Relaxed surfaces of PaCo2Si2 (I4/mmm)

Miller indices refer to the conventional cell with roughly a = 3.9 Å, c = 9.6 Å. A slab's termination, or an adsorbate's site, needn't be the most stable one. Unless it was free, the lattice is the bulk crystal's, which may come from another functional.

A (103) slab (10 Co, 5 Pa and 10 Si atoms, net moment 2.4 μB), relaxed in r2SCAN:
25
Lattice="3.9837 0 0 -1.9918 7.5616 0 0 0 26.4852" pbc="T T F"
Si 0 6.53 7.993
Si 0 2.209 8.45
Co 1.992 1.186 8.498
Pa 1.992 4.432 8.525
Co 1.992 7.2 8.917
Co 0 5.791 10.189
Si 0 3.536 10.543
Pa 1.992 1.254 10.78
Si 1.992 6.502 11.065
Co 1.992 4.253 11.401
Co 0 2.699 12.65
Si 0 0.435 12.972
Pa 0 5.679 13.243
Si 1.992 3.361 13.513
Co 1.992 1.097 13.835
Co 1.992 7.104 15.084
Si 1.992 4.856 15.42
Pa 0 2.542 15.706
Si 1.992 0.26 15.942
Co 0 5.567 16.296
Co 1.992 4.157 17.568
Si 1.992 1.587 18.035
Co 0 2.61 17.987
Pa 1.992 6.926 17.96
Si 0 4.827 18.492

A (001) slab (6 Co, 3 Pa and 6 Si atoms, net moment 3.5 μB), relaxed in r2SCAN with the first 5 atoms held:
15
Lattice="3.9837 0 0 0 3.9837 0 0 0 28.1898" pbc="T T F"
Si 1.992 1.992 12.384
Co 1.992 0 13.489
Co 0 1.992 13.489
Si 0 0 14.595
Pa 1.992 1.992 15.806
Si 0 0 7.91
Co 1.992 0 8.899
Co 0 1.992 8.899
Si 1.992 1.992 9.948
Pa 0 0 11.239
Si 0 0 16.982
Co 1.992 0 18.184
Co 0 1.992 18.184
Si 1.992 1.992 19.362
Pa 0 0 20.141

A (105) slab (28 Co, 14 Pa and 28 Si atoms, net moment 10.4 μB), relaxed in r2SCAN:
70
Lattice="3.9837 0 0 0 21.9688 0 0 0 27.2633" pbc="T T F"
Si 1.992 2.242 7.811
Pa 0 0.198 8.057
Si 0 13.143 8.179
Co 0 15.282 8.749
Co 0 2.617 8.899
Co 1.992 4.238 8.893
Si 0 5.26 9.042
Si 1.992 16.137 9.048
Co 1.992 13.633 9.055
Pa 1.992 7.365 9.623
Si 0 9.589 9.617
Pa 0 18.33 9.629
Si 1.992 20.57 9.568
Co 1.992 0.916 9.783
Co 0 11.838 9.927
Co 1.992 10.093 10.631
Co 0 21.114 10.635
Si 0 1.446 10.869
Si 1.992 12.337 10.865
Pa 1.992 3.772 11.111
Pa 0 14.741 11.076
Si 0 6.075 11.39
Si 1.992 17.009 11.374
Co 1.992 19.313 11.503
Co 0 8.368 11.559
Co 0 17.527 12.344
Co 1.992 6.567 12.387
Si 1.992 8.84 12.544
Si 0 19.803 12.533
Pa 1.992 0.144 12.781
Pa 0 11.137 12.84
Si 0 2.462 13.037
Si 1.992 13.446 13.035
Co 0 4.742 13.235
Co 1.992 15.727 13.243
Co 1.992 2.928 14.029
Co 0 13.912 14.02
Si 1.992 5.208 14.226
Si 0 16.193 14.228
Pa 1.992 18.502 14.423
Pa 0 7.526 14.482
Si 1.992 9.835 14.73
Si 0 20.798 14.719
Co 0 1.103 14.876
Co 1.992 12.112 14.919
Co 1.992 21.271 15.704
Co 0 10.325 15.761
Si 1.992 1.594 15.874
Si 0 12.629 15.89
Pa 0 3.898 16.152
Pa 1.992 14.898 16.187
Si 1.992 6.224 16.395
Si 0 17.302 16.399
Co 1.992 8.524 16.629
Co 0 19.545 16.632
Co 1.992 17.8 17.336
Co 0 6.754 17.481
Pa 0 0.305 17.64
Pa 1.992 11.309 17.634
Si 1.992 20.05 17.646
Si 0 9.068 17.695
Si 1.992 2.409 18.221
Si 0 13.501 18.215
Co 0 16.006 18.208
Co 0 3.432 18.37
Co 1.992 5.053 18.364
Co 1.992 14.357 18.514
Si 1.992 16.495 19.085
Pa 1.992 7.472 19.207
Si 0 5.427 19.452

A (102) slab (14 Co, 7 Pa and 14 Si atoms, net moment 3.5 μB), relaxed in r2SCAN:
35
Lattice="3.9837 0 0 0 12.2213 0 0 0 26.004" pbc="T T F"
Si 0 4.596 7.733
Pa 1.992 2.482 8.636
Co 1.992 5.036 8.599
Si 0 0.141 8.999
Si 1.992 9.073 9.214
Co 1.992 11.352 9.159
Co 0 3.982 10.046
Pa 0 6.98 9.956
Co 0 9.913 9.955
Si 0 1.8 10.791
Si 1.992 4.807 10.792
Pa 1.992 11.821 11.416
Co 1.992 2.667 11.496
Co 1.992 8.763 11.472
Si 0 9.597 12.204
Si 1.992 6.657 12.271
Co 0 1.397 13.036
Pa 0 4.43 13.002
Co 0 7.464 12.968
Si 1.992 2.203 13.733
Si 0 11.485 13.8
Co 1.992 0.097 14.532
Co 1.992 6.194 14.508
Pa 1.992 9.261 14.588
Si 1.992 4.053 15.212
Si 0 7.06 15.213
Pa 0 1.88 16.048
Co 0 4.878 15.958
Co 0 11.169 16.049
Co 1.992 9.73 16.845
Si 1.992 12.008 16.79
Si 0 8.719 17.005
Co 1.992 3.824 17.405
Pa 1.992 6.378 17.368
Si 0 4.264 18.271
